Relaxed surfaces of PrRu2P2 (I4/mmm)

Miller indices refer to the conventional cell with roughly a = 4.0 Å, c = 10.7 Å. A slab's termination, or an adsorbate's site, needn't be the most stable one. Unless it was free, the lattice is the bulk crystal's, which may come from another functional.

A (001) slab (8 P, 4 Pr and 8 Ru atoms), relaxed in RPBE:
20
Lattice="4.0612 0 0 0 8.1225 0 0 0 26.3171" pbc="T T F"
Pr 0 0 8.175
P 2.031 1.979 9.243
P 2.031 6.143 9.243
Ru 2.031 4.061 10.413
Ru 0 2.024 10.482
Ru 0 6.098 10.482
Ru 2.031 0 10.57
P 0 4.061 11.563
P 0 0 11.686
Pr 2.031 2.049 13.159
Pr 2.031 6.073 13.159
P 0 0 14.631
P 0 4.061 14.754
Ru 2.031 0 15.747
Ru 0 2.024 15.835
Ru 0 6.098 15.835
Ru 2.031 4.061 15.904
P 2.031 1.979 17.074
P 2.031 6.143 17.074
Pr 0 0 18.142

A (001) slab with H added as an adsorbate (1 H, 16 P, 8 Pr and 16 Ru atoms), relaxed in RPBE with the first 26 atoms held:
41
Lattice="8.1225 0 0 0 8.1225 0 0 0 26.3171" pbc="T T F"
Pr 0 0 6.925
Pr 4.061 0 6.925
P 2.031 1.979 7.993
P 6.092 1.979 7.993
P 2.031 6.143 7.993
P 6.092 6.143 7.993
Ru 0 2.024 9.232
Ru 4.061 2.024 9.232
Ru 2.031 4.061 9.163
Ru 6.092 4.061 9.163
Ru 0 6.098 9.232
Ru 4.061 6.098 9.232
Ru 2.031 0 9.32
Ru 6.092 0 9.32
P 0 4.061 10.313
P 4.061 4.061 10.313
P 0 0 10.436
P 4.061 0 10.436
Pr 2.031 2.049 11.909
Pr 6.092 2.049 11.909
Pr 2.031 6.073 11.909
Pr 6.092 6.073 11.909
P 0 0 13.381
P 4.061 0 13.381
P 0 4.061 13.504
P 4.061 4.061 13.504
Ru 2.031 0 14.498
Ru 6.092 0 14.477
Ru 4.071 2.021 14.585
Ru 8.113 2.021 14.585
Ru 2.031 4.061 14.629
Ru 4.071 6.102 14.585
Ru 8.113 6.102 14.585
Ru 6.092 4.061 14.673
P 2.031 2.004 15.774
P 6.092 1.958 15.832
P 2.031 6.119 15.774
P 6.092 6.164 15.832
Pr 0.152 0 17.007
Pr 3.91 0 17.007
H 2.031 0.001 18.408

A (001) slab with N added as an adsorbate (1 N, 16 P, 8 Pr and 16 Ru atoms), relaxed in RPBE with the first 26 atoms held:
41
Lattice="8.1225 0 0 0 8.1225 0 0 0 26.3171" pbc="T T F"
Pr 0 0 6.925
Pr 4.061 0 6.925
P 2.031 1.979 7.993
P 6.092 1.979 7.993
P 2.031 6.143 7.993
P 6.092 6.143 7.993
Ru 0 2.024 9.232
Ru 4.061 2.024 9.232
Ru 2.031 4.061 9.163
Ru 6.092 4.061 9.163
Ru 0 6.098 9.232
Ru 4.061 6.098 9.232
Ru 2.031 0 9.32
Ru 6.092 0 9.32
P 0 4.061 10.313
P 4.061 4.061 10.313
P 0 0 10.436
P 4.061 0 10.436
Pr 2.031 2.049 11.909
Pr 6.092 2.049 11.909
Pr 2.031 6.073 11.909
Pr 6.092 6.073 11.909
P 0 0 13.381
P 4.061 0 13.381
P 0 4.061 13.504
P 4.061 4.061 13.504
Ru 2.031 8.103 14.439
Ru 6.092 8.12 14.48
Ru 0.001 2.018 14.58
Ru 4.06 2.018 14.58
Ru 6.092 4.057 14.643
Ru 4.063 6.1 14.579
Ru 8.121 6.1 14.579
Ru 2.031 4.054 14.675
P 2.031 1.99 15.796
P 6.092 1.971 15.824
P 2.031 6.137 15.814
P 6.092 6.147 15.814
Pr 0.077 0.076 16.984
Pr 3.984 0.076 16.984
N 2.031 1.422 17.368
